Relaxed crystal structures

Sm2Fe15Al2N3 (R-3m), relaxed in r2SCAN:
{"group": "R-3m", "cell": {"a": 8.732, "c": 12.729}, "sites": [["Sm", "6c", 0, 0, 0.3462], ["Fe", "9d", 0.5, 0, 0.5], ["Fe", "18f", 0.2831, 0, 0], ["Fe", "18h", 0.1625, 0.8375, 0.1812], ["Al", "6c", 0, 0, 0.1007], ["N", "9e", 0.5, 0, 0]]}
